Relaxed surfaces of Cs2SnS3 (C2/m)

Miller indices refer to the conventional cell with roughly a = 14.2 Å, b = 7.3 Å, c = 10.1 Å, beta = 125.5°. A slab's termination, or an adsorbate's site, needn't be the most stable one. Unless it was free, the lattice is the bulk crystal's, which may come from another functional.

A (11-1) slab (8 Cs, 12 S and 4 Sn atoms), relaxed in r2SCAN+rVV10:
24
Lattice="7.9581 0 0 0.4956 9.1751 0 0 0 26.6796" pbc="T T F"
Cs 2.11 5.861 8.334
S 4.507 3.406 8.707
S 5.811 7.165 8.804
Cs 7.09 1.134 9.138
Sn 5.8 4.936 9.892
S 2.426 8.668 10.265
S 7.941 4.259 10.584
Sn 4.607 8.015 10.802
Cs 2.725 2.567 11.741
S 4.559 5.775 11.881
S 5.416 0.291 12.099
Cs 0.477 7.086 12.791
Cs 6.54 3.22 13.889
S 1.105 0.84 14.581
S 2.458 4.53 14.798
Cs 4.291 7.739 14.938
Sn 2.409 2.29 15.877
S 7.033 6.047 16.095
S 4.591 1.638 16.415
Sn 1.217 5.37 16.788
Cs 7.884 9.172 17.542
S 1.205 3.141 17.876
S 2.509 6.899 17.972
Cs 4.907 4.444 18.346

A (110) slab (8 Cs, 12 S and 4 Sn atoms), relaxed in r2SCAN+rVV10:
24
Lattice="7.9581 0 0 -2.8013 8.751 0 0 0 27.6877" pbc="T T F"
Cs 5.668 4.695 8.304
S 5.382 1.308 8.683
S -1.771 8.279 9.303
Sn 7.408 1.4 9.824
S 0.54 3.48 9.948
Cs 1.676 6.923 9.953
S 4.453 5.398 11.476
Sn -2.264 7.395 11.556
Cs 3.282 1.989 11.666
S 6.999 0.514 12.138
S -0.299 7.406 12.837
Cs -0.836 3.926 13.293
Cs 2.696 6.767 14.394
S 2.159 3.288 14.851
S 5.62 1.429 15.55
Cs -1.422 8.705 16.022
Sn 4.124 3.299 16.131
S 5.364 5.296 16.212
Cs 0.184 3.771 17.734
S 1.32 7.214 17.739
Sn 5.211 0.542 17.863
S 3.631 2.414 18.384
S 7.237 0.635 19.005
Cs 4.15 5.998 19.384

A (110) slab (12 Cs, 18 S and 6 Sn atoms), relaxed in r2SCAN+rVV10:
36
Lattice="7.9581 0 0 -2.8013 8.751 0 0 0 33.8383" pbc="T T F"
Cs 5.664 4.721 8.288
S 5.361 1.35 8.704
S -1.804 8.3 9.263
Sn 7.402 1.434 9.82
S 0.541 3.51 9.936
Cs 1.676 6.945 9.906
S 4.448 5.421 11.457
Sn -2.266 7.416 11.52
Cs 3.273 2.031 11.686
S 7.022 0.542 12.138
S -0.287 7.43 12.779
Cs -0.832 3.977 13.303
Cs 2.669 6.763 14.361
S 2.113 3.313 14.904
S 5.615 1.473 15.459
Cs -1.551 8.745 15.861
Sn 4.116 3.342 16.114
S 5.336 5.336 16.211
S 1.185 7.3 17.627
Sn 5.207 0.544 17.725
Cs 0.114 3.892 17.978
S 3.708 2.413 18.379
S 7.209 0.572 18.935
Cs 3.852 5.874 19.477
Cs -0.605 8.66 20.536
S -1.15 5.207 21.06
S 2.3 3.344 21.701
Cs 6.049 1.855 22.152
Sn 0.829 5.22 22.318
S 2.073 7.216 22.381
S 0.823 0.376 23.902
Cs 4.845 5.691 23.932
Sn 1.92 2.452 24.018
S 0.366 4.336 24.575
S 3.962 2.535 25.134
Cs 0.857 7.916 25.55

A (001) slab (8 Cs, 12 S and 4 Sn atoms), relaxed in r2SCAN+rVV10:
24
Lattice="7.2439 0 0 -3.622 7.0861 0 0 0 31.6185" pbc="T T F"
S 0 4.862 8.198
Cs 3.622 4.625 8.525
S 3.622 1.56 9.75
Sn 0 6.322 10.003
Cs 0 1.938 10.258
S -1.819 5.699 11.601
S 1.819 5.699 11.601
Cs 3.622 2.521 13.193
Sn 0 5.138 13.189
S 0 2.831 13.599
Cs 3.622 6.69 14.62
S 0 6.571 15.037
S 3.622 3.717 16.582
Cs 0 3.598 16.998
S 0 0.371 18.02
Cs 3.622 0.681 18.426
Sn 3.622 5.15 18.43
S -1.803 4.589 20.018
S 1.803 4.589 20.018
Cs 0 1.264 21.36
Sn 3.622 3.966 21.616
S 3.622 1.642 21.868
Cs 0 5.663 23.093
S 3.622 5.426 23.42

A (20-1) slab (8 Cs, 12 S and 4 Sn atoms), relaxed in r2SCAN+rVV10:
24
Lattice="7.2439 0 0 -3.622 8.4445 0 0 0 29.3922" pbc="T T F"
S 3.622 6.148 8.508
Cs 0 6.503 8.577
Cs 3.622 2.865 9.679
S 0 3.312 9.896
Sn 3.622 6.793 10.749
S -1.807 8.436 11.218
S 1.807 8.436 11.218
Sn 0 1.655 11.541
S 3.622 5.132 12.408
Cs 0 5.595 12.657
S 0 2.306 13.792
Cs 3.622 2.053 14.24
Cs 3.622 7.478 15.152
S 0 7.225 15.601
Cs 0 3.936 16.736
S 3.622 4.399 16.984
Sn 0 7.876 17.852
S 1.807 1.095 18.174
S 5.437 1.095 18.174
Sn 3.622 2.738 18.643
S 0 6.219 19.497
Cs 3.622 6.666 19.713
Cs 0 3.028 20.816
S 3.622 3.383 20.884

A (11-2) slab (12 Cs, 18 S and 6 Sn atoms), relaxed in r2SCAN+rVV10 with the first 16 atoms held:
36
Lattice="7.9581 0 0 3.7926 13.2285 0 0 0 30.3141" pbc="T T F"
S 4.463 1.319 12.259
Cs 1.768 3.59 12.868
Cs 3.884 7.852 13.378
S 9.147 10.123 13.986
Sn 5.714 2.003 14.113
S 5.981 4.47 14.14
S 7.777 0.983 14.529
Cs 6.459 12.379 14.583
Cs 7.647 7.287 15.731
S 2.537 5.455 15.785
S 4.333 1.967 16.174
Sn 4.6 4.434 16.201
S 4.959 9.543 16.328
Cs 10.222 11.813 16.936
Cs 8.546 2.847 17.447
S 5.85 5.118 18.055
S 7.686 6.101 8.318
Cs 5.186 8.398 9.008
Sn 9 6.924 10.029
S 9.238 9.405 10.048
Cs 5.835 4.147 10.478
S 3.112 5.944 10.536
Cs 10.816 12.153 11.704
S 5.796 10.41 11.773
S 7.626 6.946 12.137
Sn 7.887 9.409 12.126
Sn 6.219 10.256 18.188
S 6.48 12.719 18.177
S 8.31 9.255 18.541
Cs 3.29 7.513 18.61
S 7.202 0.493 19.778
Cs 4.479 2.29 19.836
S 4.869 10.261 20.266
Sn 5.106 12.741 20.285
Cs 8.92 11.267 21.306
S 2.627 0.337 21.996

A (22-1) slab (16 Cs, 24 S and 8 Sn atoms), relaxed in r2SCAN+rVV10:
48
Lattice="7.9581 0 0 -2.3056 16.7308 0 0 0 29.7042" pbc="T T F"
Cs 1.871 6.968 8.332
S 6.276 8.493 8.474
S 2.637 10.23 8.728
S 4.5 4.915 9.382
Cs 2.83 13.464 9.477
Sn 4.715 9.927 9.746
Sn 5.803 6.708 10.101
S 5.738 11.865 10.61
Cs 6.938 2.807 10.687
S -0.127 6.139 11.171
S 4.464 8.21 11.559
Cs 0.472 9.671 11.565
S 3.143 16.342 11.656
Cs -1.096 14.887 11.864
S 1.932 1.593 12.002
Cs 2.741 5.026 12.548
S 1.637 12.849 12.706
Sn 3.986 1.142 13.008
Sn 2.842 14.697 13.497
S 5.294 2.9 13.831
Cs 4.384 10.931 13.817
Cs 6.466 6.209 14.517
S 4.84 14.344 14.658
S 1.311 16.162 14.769
S 2.904 7.799 14.935
S -0.624 9.616 15.046
Cs 0.055 1.021 15.187
S 1.227 4.33 15.874
Cs -0.169 13.03 15.887
Sn 1.374 9.264 16.207
Sn 2.535 6.087 16.696
S 2.578 11.111 16.998
Cs 3.78 2.204 17.156
S 4.589 5.636 17.702
Cs 5.312 9.073 17.84
S 1.073 7.618 18.048
Cs 3.743 14.289 18.139
S -0.249 15.75 18.145
S 6.648 1.091 18.533
Cs -0.417 4.423 19.017
S -1.523 12.096 19.095
Sn 0.718 0.521 19.603
Sn -0.499 14.034 19.959
Cs 1.385 10.496 20.227
S 2.021 2.314 20.322
S 1.578 13.73 20.976
S -2.061 15.468 21.23
Cs 4.65 0.261 21.372

A (13-1) slab (20 Cs, 30 S and 10 Sn atoms), relaxed in r2SCAN+rVV10 with the first 24 atoms held:
60
Lattice="11.8267 0 0 3.2376 15.4304 0 0 0 29.2892" pbc="T T F"
Sn 8.487 8.677 12.456
S 13.467 8.731 12.469
Cs 4.693 10.157 12.813
S 5.021 2.735 12.884
S 8.163 10.928 13
Cs 11.652 11.693 13.184
Cs 6.65 14.067 13.758
S 10.139 14.831 13.942
Cs 10.372 0.172 14.129
S 10.043 7.595 14.058
S 1.598 1.599 14.473
Sn 6.577 1.652 14.486
Sn 3.466 2.967 14.803
S 8.445 3.02 14.816
Cs 11.498 4.447 15.161
S 3.238 12.455 15.232
S 3.141 5.218 15.347
Cs 6.63 5.982 15.531
Cs 13.456 8.357 16.105
S 5.118 9.121 16.289
S 5.021 1.884 16.405
Cs 8.588 9.893 16.476
S 11.64 11.319 16.82
Sn 4.793 11.372 16.833
S 14.812 14.276 8.251
Cs 13.324 10.315 9.256
S 4.882 10.843 9.312
Cs 8.266 11.46 9.472
S 11.322 13.022 9.826
Sn 4.526 13.103 9.767
Sn 13.203 14.41 10.09
S 6.438 14.391 10.226
Cs 6.227 0.339 10.533
S 10.04 8.401 10.532
S 9.555 1.192 10.781
Cs 1.131 1.725 10.83
Cs 8.636 4.47 11.533
S 12.042 5.101 11.661
S 2.932 13.299 11.693
Cs 3.586 5.92 11.913
Sn 11.6 7.354 12.129
S 6.624 7.289 12.196
S 6.656 12.761 17.093
Sn 13.507 12.696 17.161
Cs 9.694 14.13 17.376
S 10.349 6.751 17.596
S 13.065 14.949 17.628
Cs 1.407 0.149 17.756
Cs 8.912 2.894 18.459
S 12.315 3.428 18.508
Cs 3.816 4.28 18.757
S 3.24 11.648 18.758
S 6.842 5.658 19.063
Sn 11.904 5.64 19.199
Sn 8.755 6.947 19.522
S 1.958 7.027 19.463
Cs 5.014 8.59 19.818
S 8.398 9.206 19.977
Cs 11.783 9.734 20.033
S 10.295 5.774 21.038

A (021) slab (16 Cs, 24 S and 8 Sn atoms), relaxed in r2SCAN+rVV10 with the first 18 atoms held:
48
Lattice="9.1885 0 0 1.9969 14.0307 0 0 0 30.5942" pbc="T T F"
S 3.766 4.957 12.88
Sn 4.383 7.21 13.008
Cs 5.039 11.592 13.022
Cs 6.768 3.658 14.25
Sn 7.424 8.04 14.264
S 8.042 10.293 14.391
Cs 9.504 13.315 14.835
S 8.924 6.408 15.008
S 4.191 0.711 15.297
S 5.19 7.727 15.297
S 0.457 2.029 15.586
Cs 1.874 9.153 15.759
S 3.337 12.176 16.203
Sn 1.957 0.398 16.33
Cs 2.613 4.78 16.344
Sn 4.998 1.228 17.586
Cs 6.339 10.876 17.572
S 5.615 3.48 17.714
Cs 3.249 13.025 8.352
S 7.125 0.402 8.682
S 3.331 1.598 9.017
S 6.211 11.761 9.586
Sn 6.873 13.994 9.649
Cs 5.534 4.067 9.885
Sn 7.905 0.864 10.965
Cs 9.114 10.648 11.102
S 8.531 3.105 11.235
Cs 9.913 6.093 11.652
S 2.202 13.232 11.705
S 5.681 0.509 11.976
S 6.624 7.528 11.97
S 2.829 8.807 12.302
Cs 2.355 1.883 12.451
Cs 7.027 6.555 18.143
S 8.549 13.662 18.292
S 2.757 0.909 18.625
S 3.7 7.929 18.618
Cs 8.657 2.345 18.942
S 9.176 9.237 18.889
S 0.85 5.333 19.359
Cs 2.264 11.82 19.492
Sn 1.476 7.574 19.629
Cs 3.848 4.371 20.709
Sn 4.505 8.475 20.945
S 5.167 10.707 21.008
S 6.051 6.84 21.577
S 2.256 8.035 21.912
Cs 8.129 9.444 22.242

A (010) slab (12 Cs, 18 S and 6 Sn atoms), relaxed in r2SCAN+rVV10:
36
Lattice="10.1574 0 0 2.077 11.6429 0 0 0 27.2456" pbc="T T F"
S 0 0 8.189
Sn 0.92 1.439 9.946
Sn 11.314 10.204 9.946
S 3.268 1.463 10.075
Cs 6.833 1.964 10.061
S 10.01 3.525 10.058
Cs 3.046 4.889 10.092
Cs 9.189 6.754 10.092
S 2.225 8.118 10.058
Cs 5.401 9.679 10.061
S 8.966 10.18 10.075
S 0 0 11.771
S 6.117 5.821 11.803
Cs 2.951 0.977 13.623
S 6.23 2.308 13.623
Cs 9.58 3.482 13.623
Sn 5.185 4.398 13.623
S 2.854 4.544 13.623
S 9.381 7.099 13.623
Sn 7.049 7.245 13.623
Cs 2.654 8.161 13.623
S 6.005 9.335 13.623
Cs 9.283 10.666 13.623
S 6.117 5.821 15.443
S 0 0 15.474
S 3.268 1.463 17.171
Cs 6.833 1.964 17.185
S 10.01 3.525 17.188
Cs 3.046 4.889 17.154
Cs 9.189 6.754 17.154
S 2.225 8.118 17.188
Cs 5.401 9.679 17.185
S 8.966 10.18 17.171
Sn 0.92 1.439 17.3
Sn 11.314 10.204 17.3
S 0 0 19.056

A (13-2) slab (20 Cs, 30 S and 10 Sn atoms), relaxed in r2SCAN+rVV10 with the first 24 atoms held:
60
Lattice="9.1885 0 0 1.5676 21.5075 0 0 0 28.7734" pbc="T T F"
Cs 9.504 14.88 12.525
S 8.042 11.826 12.554
Sn 7.424 9.58 12.775
S 6.188 16.361 12.761
S 2.454 17.708 12.843
Cs 4.61 20.543 13.167
Cs 6.768 5.248 13.439
S 8.924 8.083 13.763
S 5.19 9.43 13.845
Sn 3.954 16.211 13.83
Cs 1.874 10.911 14.081
S 3.337 13.966 14.052
Cs 7.507 1.018 14.692
S 7.612 19.471 14.721
S 4.191 2.499 14.929
Sn 6.995 17.226 14.943
S 0.457 3.846 15.01
Cs 2.613 6.681 15.335
Cs 6.339 12.894 15.606
S 8.495 15.728 15.931
Sn 1.957 2.349 15.998
S 4.761 17.075 16.012
S 1.34 0.104 16.22
Cs 1.445 18.557 16.248
Cs 2.84 21.288 8.325
S 7.149 1.182 8.445
S 3.361 2.433 8.576
Cs 5.551 5.026 9.043
Sn 4.897 0.915 9.462
S 5.792 20.207 9.744
Cs 0.706 7.386 10.416
S 8.544 4.279 10.535
Sn 7.926 2.023 10.622
S 6.61 8.756 10.579
S 2.842 10.088 10.733
Cs 5.056 12.663 11.196
Cs 8.704 19.387 11.394
S 0.228 0.491 11.61
Sn 4.382 8.59 11.63
S 5.702 1.802 11.677
S 3.751 6.338 11.816
Cs 2.365 3.26 11.935
Cs 7.016 8.669 16.838
S 5.63 5.591 16.957
Sn 4.999 3.339 17.144
S 3.679 10.127 17.096
S 9.153 11.438 17.164
Cs 2.245 14.05 17.38
Cs 5.893 20.774 17.577
S 6.539 1.842 18.04
S 2.771 3.173 18.195
S 0.838 7.65 18.238
Sn 1.455 9.906 18.152
Cs 8.675 4.544 18.357
S 5.157 13.23 19.029
Sn 4.485 11.014 19.311
Cs 3.831 6.903 19.731
S 6.02 9.496 20.197
S 2.232 10.747 20.328
Cs 8.109 12.148 20.448

A (130) slab (20 Cs, 30 S and 10 Sn atoms), relaxed in r2SCAN+rVV10 with the first 24 atoms held:
60
Lattice="10.1574 0 0 -1.9632 17.8359 0 0 0 29.3836" pbc="T T F"
Sn 5.178 6.523 12.614
S 2.841 6.609 12.597
Cs -0.603 5.706 12.784
S 2.077 13.975 12.919
S 6.236 4.48 13.038
Cs 3.013 3.127 13.319
Cs 7.144 1.286 13.701
S 1.958 17.769 13.981
S 6.117 8.274 14.101
Cs -1.36 16.543 14.235
S 5.353 15.64 14.423
Sn 3.016 15.726 14.405
S -1.199 13.045 14.961
Sn 1.138 12.959 14.979
Cs 5.514 12.142 15.148
S 0 2.574 15.283
S 2.196 10.916 15.402
Cs -1.027 9.563 15.683
Cs 3.104 7.721 16.065
S -0.119 6.368 16.346
S 2.077 14.71 16.465
Cs 6.72 5.142 16.6
S 3.276 4.24 16.787
Sn 0.939 4.325 16.769
S 0.115 1.093 8.23
Cs 2.804 6.422 9.123
S -0.228 4.968 9.33
Sn 0.897 2.95 9.643
Cs 6.787 3.527 9.599
S 3.251 3.088 9.751
Sn 9.279 0.076 10.22
S 6.927 0.096 10.318
Cs 1.324 17.544 10.358
S 6.055 7.536 10.544
S 8.356 15.865 10.755
Cs 5.172 14.582 11.034
Cs -0.99 12.688 11.426
S 0.055 1.823 11.729
S 5.997 11.346 11.652
Sn 7.057 9.275 11.995
S -0.759 9.26 12.068
Cs 2.785 10.006 12.112
Cs 3.332 0.842 17.271
S 6.876 1.589 17.316
Sn 9.217 1.574 17.388
S 6.062 9.025 17.655
S -1.843 17.339 17.732
Cs 5.144 15.996 17.958
Cs -1.018 14.103 18.35
S 5.955 12.819 18.629
S 0.063 3.313 18.84
Cs 2.83 11.141 19.026
S -0.81 10.753 19.066
Sn 6.995 10.773 19.164
S 2.866 7.76 19.633
Sn 5.22 7.899 19.741
Cs -0.669 7.322 19.785
S 6.345 5.881 20.054
Cs 3.313 4.427 20.26
S 6.002 9.756 21.154

A (131) slab (20 Cs, 30 S and 10 Sn atoms), relaxed in r2SCAN+rVV10 with the first 28 atoms held:
60
Lattice="9.1885 0 0 4.4231 21.1061 0 0 0 29.8898" pbc="T T F"
Cs 8.014 1.82 12.607
Cs 3.988 18.515 12.718
Cs 5.717 10.486 12.754
Cs 6.456 6.075 12.865
S 2.142 0.484 13.289
Sn 3.332 14.189 13.422
S 4.993 3.16 13.779
S 10.299 20.333 13.781
S 2.714 11.985 13.902
S 11.02 15.918 13.9
Sn 4.376 0.956 14.259
S 5.566 14.662 14.393
Cs 10.44 9.07 14.816
Cs 1.991 4.659 14.927
Cs 8.143 17.736 14.963
Cs 8.882 13.325 15.074
S 4.568 7.734 15.497
Sn 1.335 0.334 15.63
S 8.302 6.477 15.99
S 7.42 10.41 15.988
S 9.023 2.062 16.109
S 5.141 19.235 16.111
Sn 6.802 8.206 16.468
S 3.569 0.806 16.601
Cs 3.678 16.32 17.025
Cs 4.417 11.909 17.136
Cs 6.146 3.881 17.172
Cs 11.308 20.576 17.282
Cs 7.526 8.371 8.375
S 1.66 6.966 8.905
S 5.467 5.87 9.412
S 4.543 9.767 9.401
Sn 3.904 7.565 9.803
Cs 9.926 15.822 10.616
Cs 3.254 3.597 10.667
Cs 10.828 11.157 10.707
S 4.073 14.339 11.079
Sn 10.064 6.872 11.23
S 7.921 13.175 11.57
S 6.937 17.069 11.596
S 8.582 8.632 11.71
S 9.433 4.692 11.826
Sn 6.336 14.849 12.003
S 3.103 7.341 12.184
S 7.031 15.055 17.706
Sn 3.798 7.547 17.887
S 9.889 17.703 18.064
S 10.741 13.763 18.18
S 3.197 5.326 18.294
S 2.213 9.22 18.32
Sn 9.258 15.523 18.66
S 6.061 8.056 18.811
Cs 8.494 11.239 19.182
Cs 6.88 18.798 19.223
Cs 9.396 6.573 19.273
Sn 6.23 14.83 20.087
S 5.591 12.629 20.489
S 4.667 16.526 20.478
S 8.474 15.43 20.985
Cs 11.796 14.025 21.515
